Relaxed surfaces of N5Hf8Al2Cd2 (P-3m1)

Miller indices refer to the conventional cell with roughly a = 3.2 Å, c = 29.4 Å. A slab's termination, or an adsorbate's site, needn't be the most stable one. Unless it was free, the lattice is the bulk crystal's, which may come from another functional.

A (0001) slab (2 Al, 2 Cd, 8 Hf and 5 N atoms), relaxed in r2SCAN:
17
Lattice="3.1778 0 0 -1.5889 2.7521 0 0 0 42.1271" pbc="T T F"
Cd 0 1.835 7.525
Hf 0 0 9.977
N 1.589 0.917 11.305
Hf 0 1.835 12.594
N 0 0 13.882
Hf 1.589 0.917 15.227
Al 0 1.835 17.492
Hf 1.589 0.917 19.786
N 0 0 21.064
Hf 0 1.835 22.342
Al 1.589 0.917 24.635
Hf 0 1.835 26.9
N 0 0 28.245
Hf 1.589 0.917 29.533
N 0 1.835 30.822
Hf 0 0 32.15
Cd 1.589 0.917 34.602

A (10-10) slab (8 Al, 8 Cd, 32 Hf and 20 N atoms), relaxed in r2SCAN with the first 34 atoms held:
68
Lattice="3.1778 0 0 0 29.5769 0 0 0 28.7603" pbc="T T F"
Al 1.589 3.572 12.087
Hf 1.589 8.473 12.087
Cd 1.589 13.564 12.087
N 1.589 19.827 12.087
Hf 1.589 23.748 12.087
Hf 1.589 28.303 12.087
N 0 0 13.004
N 0 7.185 13.004
Hf 0 11.09 13.004
Hf 0 18.487 13.004
N 0 22.392 13.004
Hf 1.589 1.274 13.921
Hf 1.589 5.829 13.921
N 1.589 9.75 13.921
Cd 1.589 16.013 13.921
Hf 1.589 21.104 13.921
Al 1.589 26.005 13.921
Al 0 3.572 14.839
Hf 0 8.473 14.839
Cd 0 13.564 14.839
N 0 19.827 14.839
Hf 0 23.748 14.839
Hf 0 28.303 14.839
N 1.589 0 15.756
N 1.589 7.185 15.756
Hf 1.589 11.09 15.756
Hf 1.589 18.487 15.756
N 1.589 22.392 15.756
Hf 0 1.274 16.674
Hf 0 5.829 16.674
N 0 9.75 16.674
Cd 0 16.013 16.674
Hf 0 21.104 16.674
Al 0 26.005 16.674
Hf 0 10.948 7.706
N 1.589 9.613 8.332
Al 1.589 25.98 8.794
Hf 0 8.508 9.418
Hf 0 28.324 9.45
Cd 0 13.581 9.457
Hf 0 23.655 9.491
N 1.589 0.084 10.153
N 1.589 7.102 10.224
Hf 1.589 11.08 10.206
N 1.589 22.306 10.189
Cd 0 16.062 11.148
Hf 0 1.235 11.172
Hf 0 5.923 11.199
N 0 9.75 11.181
Hf 0 21.172 11.25
Al 0 26.012 11.246
Al 1.589 3.564 17.514
Hf 1.589 8.405 17.511
Cd 1.589 13.515 17.612
N 1.589 19.827 17.58
Hf 1.589 23.654 17.561
Hf 1.589 28.342 17.589
N 0 22.475 18.536
N 0 7.271 18.571
Hf 0 18.496 18.554
N 0 29.493 18.607
Hf 1.589 1.253 19.31
Hf 1.589 5.922 19.27
Cd 1.589 15.996 19.303
Hf 1.589 21.069 19.342
Al 0 3.597 19.966
N 0 19.964 20.428
Hf 1.589 18.628 21.054
